Relaxed structures from a DFT study of interstitial O in a stack of monoclinic HfO2(010) between Mo(110) electrodes with 5.6 more O per nm²

They can include metastable forms and reference structures, such as a clean host or a free molecule. Learned potentials proposed many of the starting structures, and made any amorphous part.

A periodic cell (Hf56Mo75O125), relaxed in r2SCAN:
256
Lattice="10.59 0 0 -1.6816 10.0883 0 -0.1836 -0.7258 30.254" pbc="T T T"
Mo 4.975 2.484 0.049
Mo 7.86 5.64 0.008
Mo 7.561 0.492 0.104
Mo 7.632 3.087 0.091
Mo -0.211 3.832 0.124
Mo -0.063 6.455 0.072
Mo 8.123 8.348 0.062
Mo 0.199 9.11 0.11
Mo 6.177 1.385 2.148
Mo 3.75 3.436 2.137
Mo 3.992 6.122 2.123
Mo 4.225 8.788 2.115
Mo 6.987 9.493 2.15
Mo 0.773 0.041 2.159
Mo 3.479 0.721 2.168
Mo 8.96 2.091 2.239
Mo 1.024 2.715 2.173
Mo 6.446 4.106 2.242
Mo 9.133 4.775 2.244
Mo 1.295 5.446 2.219
Mo 6.664 6.784 2.211
Mo -1.179 7.42 2.222
Mo 1.528 8.099 2.205
Mo 7.416 0.408 4.381
Mo 10.115 1.069 4.394
Mo 2.254 1.749 4.38
Mo 4.949 2.418 4.369
Mo 7.666 3.098 4.386
Mo -0.197 3.767 4.429
Mo 2.516 4.457 4.383
Mo 5.194 5.106 4.402
Mo 7.928 5.779 4.429
Mo 0.05 6.445 4.435
Mo 2.775 7.14 4.4
Mo 5.479 7.796 4.386
Mo 8.197 8.473 4.426
Mo 0.307 9.134 4.414
Mo 3.029 9.81 4.363
Mo 6.208 1.384 6.514
Mo 1.067 2.767 6.541
Mo 0.777 0.036 6.646
Mo 3.503 0.747 6.586
Mo 8.922 2.064 6.606
Mo 3.733 3.44 6.64
Mo 6.409 4.09 6.56
Mo 9.173 4.774 6.624
Mo 6.68 6.778 6.618
Mo 1.529 8.137 6.624
Mo 4.252 8.815 6.605
Mo 6.963 9.447 6.619
Mo 1.278 5.461 6.662
Mo 3.972 6.131 6.658
Mo -1.193 7.427 6.682
Mo 3.068 9.84 8.641
Mo 10.207 1.292 8.672
Mo 5.032 2.367 8.717
Mo 7.588 2.947 8.689
Mo 7.868 5.629 8.734
Mo 0.26 9.192 8.731
Mo 7.409 0.389 8.832
Mo 2.253 1.729 8.786
Mo 2.42 4.307 8.82
Mo 5.282 5.103 8.833
Mo 5.461 7.779 8.844
Mo -0.196 3.902 8.858
Mo 0.084 6.542 8.942
Mo 2.706 7.235 8.883
Mo 8.01 8.435 8.902
O 9.329 0.086 9.983
O 3.561 5.446 10.065
O 9.426 5.415 10.208
O -0.919 8.133 10.222
O -0.245 2.526 10.535
O 2.398 2.906 10.543
O 4.073 7.908 10.533
O 2.137 0.257 10.62
O 6.529 5.267 10.601
O 1.377 7.105 10.648
O 6.813 7.86 10.578
O 5.006 2.778 10.691
O 7.757 2.943 10.686
O 7.016 0.361 10.931
Hf 8.798 1.413 11.532
Hf 3.651 1.475 11.508
Hf 8.055 6.425 11.527
Hf 2.931 6.437 11.742
Hf 0.303 8.677 11.891
Hf 0.971 3.425 11.963
Hf 6.329 3.632 11.985
Hf 5.474 8.732 11.974
O 2.078 9.71 12.484
O 2.607 4.684 12.646
O 7.961 4.802 12.742
O 7.195 9.782 12.688
O -1.172 7.358 12.87
O -0.408 2.239 13.047
O 2.258 2.19 13.051
O 4.891 2.289 13.118
O 7.55 2.29 13.15
O 6.765 7.301 13.112
O 4.122 7.377 13.093
O 1.498 7.355 13.166
O 0.065 4.749 13.289
O 5.276 4.829 13.325
O -0.645 9.756 13.391
O 6.296 -0.319 13.559
Hf 3.679 3.694 14.126
Hf 8.985 3.691 14.105
Hf 8.173 8.702 14.066
Hf 2.868 8.763 14.165
Hf 0.168 6.435 14.522
Hf 0.979 1.361 14.574
Hf 6.27 1.418 14.585
Hf 5.474 6.467 14.577
O 9.861 0.325 15.224
O 4.492 0.395 15.229
O 9.068 5.405 15.215
O 3.743 5.395 15.282
O 2.401 2.797 15.583
O 7.717 2.8 15.621
O -1.037 7.834 15.624
O 6.89 7.865 15.61
O -0.24 2.791 15.661
O 5.057 2.825 15.704
O 4.238 7.844 15.705
O 1.596 7.857 15.65
O 6.476 5.354 15.919
O 1.084 5.388 15.986
O 1.887 0.367 16.08
O 7.175 0.385 16.109
Hf 3.626 1.446 16.739
Hf 8.949 1.397 16.716
Hf 2.791 6.466 16.737
Hf 8.122 6.473 16.673
Hf 6.428 3.649 17.102
Hf 1.024 3.678 17.148
Hf 0.219 8.709 17.147
Hf 5.507 8.726 17.17
O 8.143 4.718 17.737
O 3.639 -0.304 17.82
O 8.952 -0.338 17.809
O 2.665 4.747 17.871
O 5.075 4.974 18.105
O -0.369 2.285 18.191
O 4.922 2.325 18.217
O -1.213 7.347 18.167
O 4.056 7.388 18.22
O 2.27 2.294 18.265
O 7.598 2.265 18.267
O 1.418 7.337 18.285
O 6.727 7.3 18.266
O 0.107 4.737 18.637
O 1.007 -0.323 18.668
O 6.299 -0.302 18.682
O 5.957 4.466 19.181
Hf 3.687 3.682 19.312
Hf 8.976 3.693 19.292
Hf 2.851 8.746 19.316
Hf 8.165 8.721 19.307
Hf 0.982 1.414 19.744
Hf 0.142 6.46 19.745
Hf 6.279 1.442 19.758
Hf 5.457 6.498 19.77
O 4.54 0.38 20.423
O 9.834 0.379 20.401
O 3.733 5.421 20.379
O 8.945 5.444 20.375
O 2.41 2.815 20.772
O 7.688 2.838 20.781
O 1.585 7.864 20.794
O 6.865 7.883 20.773
O -0.244 2.826 20.854
O 5.03 2.786 20.93
O 4.234 7.85 20.896
O -1.065 7.858 20.867
O 1.065 5.415 21.229
O 1.892 0.384 21.263
O 7.19 0.389 21.257
O 6.284 5.525 21.398
Hf 3.634 1.424 21.92
Hf 8.928 1.445 21.896
Hf 2.806 6.475 21.91
Hf 8.082 6.487 21.916
Hf 1.058 3.665 22.327
Hf 6.335 3.704 22.343
Hf 0.228 8.721 22.34
Hf 5.505 8.739 22.358
O 3.64 -0.305 23.043
O 8.939 -0.285 23.016
O 2.818 4.725 22.978
O 8.113 4.735 22.96
O -0.359 2.28 23.373
O 4.91 2.287 23.406
O 7.566 2.304 23.425
O 1.44 7.326 23.426
O 4.072 7.348 23.43
O -1.21 7.358 23.389
O 2.274 2.296 23.475
O 6.73 7.366 23.462
O 6.263 -0.299 23.833
O 0.17 4.731 23.811
O 1.031 -0.308 23.863
O 5.457 4.715 23.882
Hf 3.691 3.688 24.493
Hf 9.001 3.699 24.457
Hf 2.873 8.765 24.536
Hf 8.184 8.763 24.478
Hf 6.265 1.458 24.918
Hf 0.165 6.444 24.907
Hf 5.455 6.461 24.946
Hf 1.028 1.405 24.99
O 3.715 5.379 25.631
O 9.001 5.436 25.565
O 9.949 0.33 25.692
O 4.606 0.364 25.74
O 7.677 2.882 25.894
O 1.596 7.81 25.918
O 6.934 7.879 25.925
O -0.27 2.821 25.987
O 5.072 2.83 26.029
O 2.374 2.883 25.998
O -1.023 7.859 26.088
O 4.252 7.785 26.188
O 7.294 0.346 26.271
O 1.019 5.421 26.446
O 6.391 5.49 26.437
O 2.084 0.371 26.477
Hf 8.876 1.526 27.041
Hf 2.78 6.376 27.129
Hf 8.16 6.509 27.128
Hf 3.679 1.671 27.158
Hf 0.297 8.661 27.429
Hf 5.685 8.767 27.379
Hf 6.414 3.748 27.522
Hf 0.871 3.621 27.585
O 8.087 4.835 28.229
O 7.388 2.191 28.326
O 8.705 -0.086 28.393
O 1.962 7.809 28.449
O -0.461 2.242 28.492
O 2.164 2.348 28.52
O 4.722 3.063 28.516
O 2.149 4.943 28.537
O 6.805 7.39 28.494
O -0.893 7.213 28.654
O 3.942 0.48 28.841
O 4.214 6.073 28.832
O 1.102 -0.271 28.93
O 4.496 8.794 29.035
Mo 9.924 0.381 30.078
Mo 2.121 1.008 30.208
Mo 2.183 3.665 30.236
Mo 5.016 4.465 30.174
Mo 2.487 6.344 30.171
Mo 5.394 7.072 30.177
Mo 2.664 9 30.193

A periodic cell (Hf56Mo75O125), relaxed in r2SCAN:
256
Lattice="10.59 0 0 -1.6816 10.0883 0 -0.1836 -0.7258 30.254" pbc="T T T"
Mo 7.873 5.639 0.001
Mo 8.158 8.343 0.037
Mo 7.58 0.499 0.094
Mo 5.006 2.49 0.052
Mo 7.654 3.086 0.088
Mo -0.19 3.81 0.127
Mo -0.052 6.442 0.078
Mo 0.259 9.072 0.081
Mo 0.797 0.032 2.141
Mo 3.77 3.434 2.135
Mo 4.014 6.118 2.126
Mo 4.246 8.786 2.123
Mo 7.014 9.495 2.14
Mo 3.507 0.718 2.169
Mo 6.202 1.387 2.158
Mo 8.982 2.088 2.242
Mo 1.046 2.713 2.17
Mo 6.469 4.107 2.246
Mo 9.152 4.772 2.245
Mo 1.314 5.441 2.22
Mo 6.683 6.79 2.21
Mo -1.154 7.421 2.214
Mo 1.552 8.095 2.207
Mo 7.438 0.409 4.386
Mo 10.136 1.07 4.393
Mo 2.27 1.747 4.384
Mo 4.97 2.419 4.372
Mo 7.685 3.1 4.39
Mo -0.18 3.767 4.43
Mo 2.532 4.455 4.385
Mo 5.211 5.106 4.404
Mo 7.946 5.782 4.43
Mo 0.066 6.444 4.436
Mo 2.792 7.14 4.407
Mo 5.502 7.798 4.384
Mo 8.217 8.477 4.422
Mo 0.325 9.136 4.411
Mo 3.048 9.809 4.367
Mo 6.223 1.384 6.515
Mo 1.083 2.767 6.544
Mo 0.795 0.037 6.649
Mo 3.519 0.75 6.587
Mo 8.941 2.069 6.612
Mo 3.746 3.439 6.648
Mo 6.425 4.094 6.568
Mo 9.184 4.779 6.629
Mo 6.696 6.779 6.614
Mo 1.549 8.139 6.626
Mo 4.27 8.819 6.616
Mo 6.979 9.446 6.622
Mo 1.29 5.461 6.66
Mo 3.989 6.132 6.655
Mo -1.177 7.432 6.681
Mo 10.224 1.299 8.683
Mo 5.045 2.358 8.722
Mo 7.593 2.946 8.703
Mo 7.879 5.641 8.746
Mo 0.285 9.196 8.732
Mo 3.096 9.837 8.654
Mo 7.439 0.404 8.838
Mo 2.264 1.727 8.795
Mo 2.421 4.322 8.821
Mo 5.293 5.119 8.846
Mo -0.194 3.915 8.868
Mo 2.716 7.223 8.883
Mo 5.476 7.762 8.86
Mo 8.021 8.436 8.905
Mo 0.092 6.55 8.954
O 9.338 0.093 9.982
O 3.56 5.466 10.061
O 9.425 5.433 10.211
O -0.89 8.145 10.192
O -0.247 2.535 10.53
O 2.388 2.92 10.522
O 4.065 7.945 10.49
O 2.142 0.266 10.601
O 6.529 5.262 10.59
O 1.386 7.107 10.629
O 6.811 7.856 10.571
O 4.996 2.781 10.68
O 7.757 2.944 10.684
O 7.026 0.366 10.911
Hf 3.637 1.49 11.54
Hf 8.803 1.421 11.56
Hf 8.036 6.417 11.576
Hf 2.92 6.44 11.766
Hf 0.297 8.688 11.912
Hf 0.959 3.435 11.985
Hf 6.319 3.619 12.006
Hf 5.475 8.752 11.994
O 2.072 9.715 12.472
O 2.603 4.677 12.618
O 7.952 4.79 12.744
O 7.194 9.78 12.684
O -1.181 7.368 12.856
O -0.418 2.245 13.049
O 2.244 2.185 13.028
O 4.885 2.294 13.107
O 7.543 2.286 13.149
O 6.761 7.308 13.111
O 4.131 7.396 13.061
O 1.49 7.356 13.153
O 0.059 4.75 13.303
O 5.294 4.828 13.323
O -0.649 9.762 13.386
O 6.294 -0.295 13.547
Hf 8.17 8.711 14.11
Hf 3.673 3.69 14.151
Hf 8.97 3.687 14.151
Hf 2.874 8.768 14.185
Hf 0.967 1.355 14.6
Hf 6.271 1.43 14.627
Hf 0.155 6.442 14.551
Hf 5.473 6.468 14.591
O 9.84 0.343 15.233
O 4.49 0.405 15.223
O 3.699 5.444 15.178
O 9.02 5.414 15.227
O 2.374 2.77 15.542
O 7.697 2.822 15.625
O -1.043 7.841 15.627
O 1.594 7.858 15.63
O 6.895 7.862 15.611
O -0.257 2.796 15.671
O 5.027 2.856 15.69
O 4.242 7.862 15.67
O 1.05 5.405 15.996
O 6.373 5.399 16.031
O 1.874 0.341 16.074
O 7.167 0.387 16.114
Hf 2.819 6.47 16.732
Hf 8.103 6.477 16.747
Hf 3.602 1.427 16.759
Hf 8.908 1.432 16.767
Hf 1.003 3.684 17.145
Hf 6.327 3.675 17.181
Hf 0.231 8.695 17.178
Hf 5.525 8.708 17.2
O 2.801 4.641 17.639
O 3.631 -0.314 17.829
O 8.943 -0.311 17.828
O 8.09 4.748 17.832
O -0.436 2.328 18.232
O 4.893 2.267 18.187
O -1.174 7.325 18.183
O 4.119 7.351 18.164
O 2.218 2.284 18.256
O 7.528 2.306 18.275
O 1.491 7.325 18.259
O 6.759 7.335 18.296
O 0.983 -0.315 18.649
O 0.195 4.74 18.646
O 5.347 4.722 18.584
O 6.301 -0.306 18.67
Hf 3.627 3.691 19.257
Hf 2.908 8.707 19.334
Hf 8.172 8.71 19.313
Hf 8.947 3.774 19.397
Hf 0.951 1.409 19.764
Hf 6.287 1.424 19.778
Hf 5.432 6.346 19.84
Hf 0.319 6.443 19.808
O 3.412 5.534 20.054
O 9.837 0.345 20.427
O 4.547 0.383 20.421
O 6.991 5.193 20.574
O 9.361 5.372 20.587
O 7.714 2.746 20.79
O 2.4 2.808 20.788
O 5.029 2.858 20.815
O 6.901 7.829 20.838
O -1.007 7.858 20.832
O 1.637 7.864 20.817
O -0.237 2.793 20.894
O 4.239 7.921 20.863
O 7.195 0.334 21.258
O 1.902 0.372 21.257
O 1.194 5.408 21.315
O 5.043 5.655 21.812
Hf 8.186 6.488 21.804
Hf 3.639 1.436 21.887
Hf 8.897 1.427 21.913
Hf 2.999 6.364 21.908
Hf 6.231 4.005 22.152
Hf 1.065 3.656 22.337
Hf 0.286 8.704 22.327
Hf 5.518 8.682 22.351
O 3.638 -0.285 23.045
O 8.922 -0.307 23.046
O 8.007 4.812 22.959
O 2.819 4.684 23.068
O -0.377 2.268 23.406
O 4.874 2.282 23.371
O 7.57 2.325 23.421
O -1.164 7.354 23.367
O 2.256 2.271 23.496
O 1.482 7.331 23.466
O 6.768 7.315 23.471
O 4.098 7.388 23.525
O 6.259 -0.284 23.828
O 0.105 4.731 23.789
O 1.028 -0.324 23.865
O 5.538 4.612 24.053
Hf 8.927 3.712 24.399
Hf 8.185 8.732 24.446
Hf 3.713 3.65 24.513
Hf 2.869 8.78 24.515
Hf 6.269 1.493 24.827
Hf 0.989 1.395 24.944
Hf 0.167 6.432 24.864
Hf 5.465 6.43 24.921
O 8.963 5.44 25.556
O 9.938 0.304 25.706
O 3.712 5.356 25.674
O 4.591 0.362 25.752
O 7.668 2.899 25.908
O 6.934 7.877 25.933
O -0.293 2.827 25.978
O 2.363 2.864 26.034
O 1.606 7.811 25.96
O 5.073 2.795 26.063
O -1.027 7.835 26.094
O 4.249 7.766 26.247
O 7.273 0.376 26.278
O 1.017 5.412 26.434
O 2.074 0.364 26.49
O 6.361 5.521 26.525
Hf 8.878 1.531 27.015
Hf 3.691 1.631 27.144
Hf 2.782 6.385 27.109
Hf 8.146 6.49 27.11
Hf 5.686 8.782 27.336
Hf 0.284 8.658 27.375
Hf 0.907 3.592 27.51
Hf 6.412 3.732 27.487
O 8.099 4.827 28.249
O 8.702 -0.071 28.415
O 7.415 2.21 28.352
O -0.43 2.241 28.481
O 4.739 3.061 28.543
O 2.13 4.946 28.543
O 6.812 7.411 28.522
O 1.903 7.81 28.534
O 2.178 2.343 28.552
O -0.903 7.201 28.701
O 1.136 -0.292 28.941
O 3.956 0.486 28.875
O 4.209 6.07 28.854
O 4.519 8.788 29.044
Mo 9.946 0.387 30.064
Mo 2.146 0.996 30.204
Mo 2.186 3.667 30.22
Mo 5.029 4.477 30.18
Mo 2.506 6.331 30.166
Mo 5.41 7.078 30.166
Mo 2.708 9.008 30.209

A periodic cell (Hf56Mo75O125), relaxed in r2SCAN:
256
Lattice="10.59 0 0 -1.6816 10.0883 0 -0.1836 -0.7258 30.254" pbc="T T T"
Mo 4.996 2.484 0.05
Mo 7.875 5.636 0.005
Mo 8.142 8.334 0.046
Mo 7.578 0.491 0.1
Mo 7.649 3.081 0.089
Mo -0.192 3.817 0.127
Mo -0.051 6.449 0.076
Mo 0.231 9.094 0.102
Mo 0.789 0.032 2.149
Mo 3.768 3.43 2.137
Mo 4.009 6.115 2.126
Mo 4.242 8.782 2.122
Mo 7.007 9.487 2.145
Mo 3.501 0.716 2.172
Mo 6.196 1.381 2.155
Mo 8.977 2.084 2.243
Mo 1.041 2.709 2.174
Mo 6.465 4.101 2.246
Mo 9.149 4.768 2.244
Mo 1.312 5.44 2.222
Mo 6.678 6.781 2.212
Mo -1.16 7.415 2.219
Mo 1.546 8.094 2.208
Mo 7.432 0.403 4.391
Mo 10.129 1.063 4.398
Mo 2.268 1.742 4.386
Mo 4.967 2.413 4.374
Mo 7.683 3.095 4.391
Mo -0.184 3.761 4.431
Mo 2.528 4.449 4.385
Mo 5.207 5.1 4.405
Mo 7.942 5.777 4.432
Mo 0.063 6.439 4.437
Mo 2.792 7.137 4.408
Mo 5.497 7.794 4.385
Mo 8.214 8.472 4.425
Mo 0.321 9.13 4.416
Mo 3.044 9.805 4.367
Mo 6.221 1.376 6.516
Mo 1.078 2.76 6.544
Mo 0.793 0.031 6.65
Mo 3.518 0.742 6.589
Mo 8.94 2.062 6.617
Mo 6.423 4.09 6.57
Mo 9.183 4.774 6.632
Mo 3.989 6.127 6.65
Mo 6.698 6.774 6.612
Mo 1.55 8.135 6.627
Mo 4.269 8.814 6.625
Mo 6.977 9.439 6.63
Mo 3.742 3.433 6.654
Mo 1.29 5.454 6.657
Mo -1.176 7.426 6.684
Mo 10.226 1.291 8.697
Mo 5.041 2.342 8.721
Mo 7.581 2.941 8.7
Mo 7.879 5.643 8.75
Mo 0.288 9.188 8.734
Mo 3.105 9.829 8.674
Mo 2.248 1.719 8.794
Mo 2.412 4.327 8.819
Mo 5.294 5.13 8.846
Mo 7.443 0.407 8.858
Mo -0.205 3.91 8.866
Mo 2.71 7.207 8.886
Mo 5.477 7.748 8.868
Mo 8.024 8.442 8.912
Mo 0.098 6.543 8.961
O 9.32 0.106 9.992
O 3.562 5.477 10.043
O 9.433 5.425 10.205
O -0.876 8.134 10.183
O -0.283 2.525 10.535
O 2.343 2.909 10.498
O 4.062 7.964 10.457
O 2.137 0.258 10.582
O 6.542 5.269 10.566
O 1.405 7.091 10.634
O 6.809 7.858 10.565
O 4.966 2.801 10.658
O 7.735 2.934 10.671
O 7.023 0.364 10.913
Hf 3.614 1.499 11.539
Hf 8.778 1.448 11.614
Hf 8.047 6.433 11.595
Hf 2.954 6.435 11.786
Hf 0.314 8.69 11.924
Hf 0.888 3.452 11.994
Hf 6.3 3.618 11.995
Hf 5.499 8.75 12.019
O 2.556 4.64 12.487
O 2.061 9.741 12.476
O 8.88 -0.299 12.696
O 7.979 4.79 12.706
O -1.147 7.369 12.841
O 2.198 2.202 13.03
O 4.186 7.418 13.04
O -0.487 2.296 13.095
O 4.852 2.288 13.075
O 6.797 7.31 13.122
O 1.547 7.379 13.142
O 7.485 2.314 13.154
O 5.212 4.829 13.225
O 0.078 4.773 13.337
O 1.017 -0.306 13.363
O 6.297 -0.263 13.532
Hf 3.597 3.685 14.072
Hf 8.197 8.69 14.089
Hf 2.921 8.761 14.198
Hf 8.868 3.82 14.269
Hf 0.927 1.368 14.606
Hf 6.263 1.438 14.641
Hf 5.471 6.331 14.645
Hf 0.336 6.421 14.611
O 3.447 5.534 14.856
O 9.849 0.308 15.24
O 4.496 0.417 15.23
O 7.017 5.119 15.317
O 9.391 5.367 15.44
O 2.366 2.795 15.558
O 4.987 2.905 15.628
O -0.982 7.838 15.58
O 6.927 7.804 15.64
O 7.694 2.729 15.659
O -0.257 2.784 15.707
O 1.658 7.852 15.658
O 4.261 7.919 15.653
O 7.175 0.335 16.101
O 1.886 0.356 16.068
O 1.22 5.391 16.08
O 5.105 5.668 16.61
Hf 8.192 6.481 16.64
Hf 3.612 1.46 16.737
Hf 3.024 6.358 16.713
Hf 8.898 1.408 16.752
Hf 6.225 3.983 17
Hf 0.288 8.692 17.143
Hf 1.046 3.672 17.158
Hf 5.536 8.674 17.165
O 3.651 -0.299 17.814
O 8.947 -0.34 17.828
O 2.844 4.657 17.833
O 8.011 4.792 17.773
O -1.156 7.342 18.14
O -0.385 2.288 18.218
O 4.898 2.299 18.173
O 2.247 2.273 18.269
O 7.588 2.305 18.279
O 1.49 7.318 18.299
O 6.79 7.304 18.294
O 4.113 7.384 18.273
O 0.114 4.737 18.618
O 1.024 -0.338 18.667
O 6.305 -0.307 18.666
O 5.549 4.62 18.871
Hf 3.732 3.666 19.348
Hf 8.936 3.698 19.254
Hf 2.871 8.736 19.305
Hf 8.181 8.705 19.29
Hf 0.977 1.404 19.73
Hf 6.294 1.458 19.68
Hf 0.17 6.459 19.724
Hf 5.464 6.457 19.739
O 4.536 0.383 20.408
O 9.841 0.36 20.404
O 3.686 5.435 20.403
O 8.958 5.447 20.36
O 2.418 2.797 20.805
O 7.705 2.845 20.785
O 1.586 7.869 20.811
O 6.88 7.877 20.794
O -0.245 2.822 20.858
O 5.061 2.793 20.902
O -1.05 7.846 20.861
O 4.227 7.855 20.918
O 7.194 0.398 21.239
O 1.054 5.414 21.242
O 1.891 0.377 21.275
O 6.321 5.466 21.323
Hf 3.649 1.404 21.894
Hf 8.933 1.44 21.864
Hf 2.805 6.479 21.904
Hf 8.092 6.477 21.882
Hf 1.063 3.654 22.308
Hf 6.353 3.686 22.311
Hf 0.229 8.712 22.321
Hf 5.511 8.744 22.32
O 3.642 -0.309 23.047
O 8.941 -0.283 23.016
O 2.81 4.726 22.993
O 8.114 4.734 22.964
O -0.351 2.266 23.379
O 4.918 2.281 23.396
O 7.576 2.296 23.431
O -1.213 7.348 23.389
O 1.434 7.331 23.448
O 2.282 2.289 23.496
O 4.067 7.338 23.453
O 6.724 7.354 23.455
O 6.264 -0.309 23.837
O 0.169 4.718 23.818
O 1.031 -0.324 23.873
O 5.453 4.715 23.861
Hf 9.001 3.688 24.437
Hf 3.694 3.683 24.469
Hf 2.869 8.76 24.519
Hf 8.173 8.757 24.453
Hf 6.269 1.448 24.896
Hf 0.16 6.432 24.888
Hf 5.451 6.456 24.917
Hf 1.021 1.397 24.962
O 3.72 5.36 25.647
O 8.999 5.421 25.57
O 9.945 0.316 25.697
O 4.607 0.357 25.748
O 7.683 2.873 25.901
O 1.603 7.803 25.935
O 6.934 7.872 25.923
O -0.267 2.811 25.987
O 5.079 2.82 26.027
O 2.376 2.877 26.018
O -1.026 7.843 26.102
O 4.255 7.769 26.21
O 7.29 0.348 26.287
O 1.023 5.415 26.447
O 6.392 5.484 26.435
O 2.088 0.364 26.484
Hf 8.887 1.518 27.034
Hf 3.691 1.658 27.143
Hf 2.784 6.373 27.115
Hf 8.152 6.492 27.105
Hf 0.297 8.654 27.402
Hf 5.689 8.759 27.363
Hf 0.903 3.6 27.544
Hf 6.422 3.735 27.493
O 8.083 4.832 28.237
O 7.407 2.197 28.338
O 8.709 -0.09 28.408
O -0.436 2.236 28.489
O 2.182 2.343 28.537
O 4.741 3.056 28.519
O 2.148 4.94 28.542
O 6.81 7.384 28.501
O 1.95 7.802 28.482
O -0.89 7.202 28.689
O 4.22 6.063 28.843
O 1.126 -0.284 28.936
O 3.952 0.484 28.858
O 4.512 8.784 29.042
Mo 9.942 0.378 30.074
Mo 2.145 1 30.205
Mo 2.19 3.664 30.229
Mo 5.026 4.464 30.176
Mo 2.501 6.337 30.166
Mo 5.407 7.069 30.173
Mo 2.69 9 30.198
